Relaxed structures from a DFT study of the gas-phase ligand exchange ZrCl4 + SiH(CH3)3 → ZrHCl3 + SiCl(CH3)3

They can include metastable forms and fragments. Learned potentials proposed many of the starting structures.

The reactants' complex (3 C, 4 Cl, 10 H, 1 Si and 1 Zr atoms, singlet), relaxed in ωB97X-D3(BJ):
19
pbc="F F F"
Zr 0.585 0.834 2.656
Cl -0.539 -1.028 3.491
Cl 2.637 0.393 1.62
Cl 1.288 1.877 4.61
Cl -0.768 2.498 1.723
C 0.638 -1.896 -1.002
H 0.599 -2.096 -2.085
H 1.695 -1.876 -0.696
H 0.143 -2.731 -0.481
Si -0.188 -0.276 -0.61
H -0.094 -0.171 0.891
C -2.019 -0.276 -0.943
H -2.475 0.666 -0.602
H -2.518 -1.109 -0.424
H -2.214 -0.379 -2.023
C 0.675 1.17 -1.397
H 1.742 1.196 -1.134
H 0.596 1.078 -2.493
H 0.216 2.124 -1.102
